Relaxed structures: Im-3m W(110) on C2/m TaAs2(20-1)

10 cells of W(110) on 3 of TaAs2(20-1), with [3-31] along [112]; the film is strained by +2.2% and −3.6% in the plane and +0.8% along its normal. The learned potential PET-MAD placed the film on the substrate, for up to three pairs of terminations. DFT then relaxed up to 6 Å on each side of the interface, with the rest of the substrate held and the rest of the film rigid, and the same atoms of each slab alone.

The interface (As36Ta18W60), relaxed in r2SCAN+rVV10:
114
Lattice="1.7031 6.8015 0 -10.2184 0 0 0 0 38.4" pbc="T T F"
As -6.811 6.137 6.575
As -3.405 6.137 6.575
As 0.001 6.137 6.575
As -6.811 2.377 6.779
As -3.405 2.377 6.779
As 0.001 2.377 6.779
Ta -8.518 4.26 7.461
Ta -5.112 4.26 7.461
Ta -1.706 4.26 7.461
Ta -6.813 0.27 8.494
Ta -3.407 0.27 8.494
Ta 0 0.27 8.494
As -8.517 2.209 9.097
As -5.111 2.209 9.097
As -1.705 2.209 9.097
As -6.811 5.11 9.358
As -3.405 5.11 9.358
As 0.001 5.11 9.358
As -6.812 0.003 11.22
As -3.406 0.003 11.22
As 0 0.003 11.22
As -8.515 2.894 11.44
As -5.109 2.894 11.44
As -1.703 2.894 11.44
Ta -6.812 4.845 12.04
Ta -3.406 4.845 12.04
Ta 0 4.845 12.04
Ta -8.515 0.843 13.142
Ta -5.109 0.843 13.142
Ta -1.703 0.843 13.142
As -6.812 2.794 13.743
As -3.406 2.794 13.743
As 0 2.794 13.743
As -8.514 5.69 13.946
As -5.108 5.697 13.948
As -1.702 5.703 13.981
As -8.494 0.559 15.846
As -5.103 0.599 15.841
As -1.711 0.603 15.865
As -0.015 3.449 16.11
As -6.786 3.491 16.067
As -3.381 3.468 16.094
Ta -8.55 5.447 16.615
Ta -5.041 5.42 16.623
Ta -1.692 5.421 16.693
Ta -3.426 1.409 17.775
Ta 0.083 1.417 17.833
Ta -6.891 1.472 17.819
As -8.519 3.496 18.367
As -6.774 6.082 18.421
As -1.726 3.228 18.574
As -5.106 3.361 18.59
As -3.439 6.415 18.601
As -0.011 6.36 18.642
W -0.946 1.447 20.618
W -8.414 0.1 20.727
W -3.362 0.089 20.678
W -6.019 1.395 20.678
W -8.809 2.761 20.71
W -3.611 2.776 20.671
W -6.411 4.138 20.711
W -1.26 4.201 20.836
W -4.004 5.454 20.837
W 1.126 5.477 20.793
W -9.79 0.748 22.939
W -4.669 0.75 22.947
W -7.397 2.1 22.925
W -2.293 2.1 22.942
W -5.031 3.448 22.936
W -0.236 6.208 22.938
W 0.088 3.448 22.96
W -7.74 4.826 22.967
W -2.637 4.822 22.977
W -5.365 6.187 22.962
W -8.425 0.072 25.195
W -3.315 0.063 25.194
W -6.039 1.425 25.194
W -0.93 1.427 25.195
W -8.76 2.783 25.196
W -3.652 2.787 25.19
W -6.378 4.142 25.196
W -1.266 4.152 25.203
W -4 5.504 25.202
W 1.115 5.505 25.196
W -9.785 0.746 27.444
W -4.676 0.746 27.444
W -7.401 2.106 27.444
W -2.291 2.106 27.444
W -5.016 3.466 27.444
W 0.093 3.466 27.444
W -7.741 4.827 27.444
W -2.632 4.827 27.444
W -5.357 6.187 27.444
W -0.248 6.187 27.444
W -8.421 0.064 29.683
W -3.311 0.064 29.683
W -6.036 1.425 29.683
W -0.927 1.425 29.683
W -8.761 2.785 29.683
W -3.652 2.785 29.683
W -6.377 4.145 29.683
W -1.268 4.145 29.683
W -3.993 5.505 29.683
W 1.117 5.505 29.683
W -9.78 0.743 31.858
W -4.671 0.743 31.858
W -7.396 2.103 31.858
W -2.287 2.103 31.858
W -5.011 3.463 31.858
W 0.098 3.463 31.858
W -7.736 4.824 31.858
W -2.627 4.824 31.858
W -5.352 6.184 31.858
W -0.243 6.184 31.858

The strained slab of Im-3m W(110) alone (W60), relaxed in r2SCAN+rVV10:
60
Lattice="1.7031 6.8015 0 -10.2184 0 0 0 0 25.6" pbc="T T F"
W -8.39 0.096 7.258
W -3.28 0.096 7.258
W -6.005 1.456 7.258
W -0.896 1.456 7.258
W -8.73 2.817 7.258
W -3.621 2.817 7.258
W -6.346 4.177 7.258
W -1.237 4.177 7.258
W -3.962 5.537 7.258
W 1.147 5.537 7.258
W -9.753 0.777 9.427
W -4.643 0.777 9.427
W -7.368 2.137 9.427
W -2.259 2.137 9.427
W -4.984 3.497 9.427
W 0.125 3.497 9.427
W -7.709 4.858 9.427
W -2.6 4.857 9.427
W -5.325 6.218 9.427
W -0.215 6.218 9.427
W -8.391 0.097 11.684
W -3.282 0.097 11.684
W -6.006 1.457 11.684
W -0.897 1.457 11.684
W -8.731 2.817 11.684
W -3.622 2.817 11.684
W -6.347 4.178 11.684
W -1.238 4.178 11.684
W -3.963 5.538 11.684
W 1.146 5.538 11.684
W -9.754 0.777 13.929
W -4.644 0.777 13.929
W -7.369 2.137 13.929
W -2.26 2.137 13.929
W -4.985 3.498 13.929
W 0.124 3.498 13.929
W -7.71 4.858 13.929
W -2.601 4.858 13.929
W -5.326 6.218 13.929
W -0.217 6.218 13.929
W -8.389 0.096 16.169
W -3.28 0.096 16.169
W -6.005 1.456 16.169
W -0.896 1.456 16.169
W -8.73 2.816 16.169
W -3.621 2.816 16.169
W -6.346 4.176 16.169
W -1.236 4.176 16.169
W -3.961 5.537 16.169
W 1.148 5.537 16.169
W -9.749 0.774 18.343
W -4.64 0.774 18.343
W -7.365 2.134 18.343
W -2.255 2.134 18.343
W -4.98 3.494 18.343
W 0.129 3.494 18.343
W -7.705 4.855 18.343
W -2.596 4.855 18.343
W -5.321 6.215 18.343
W -0.212 6.215 18.343
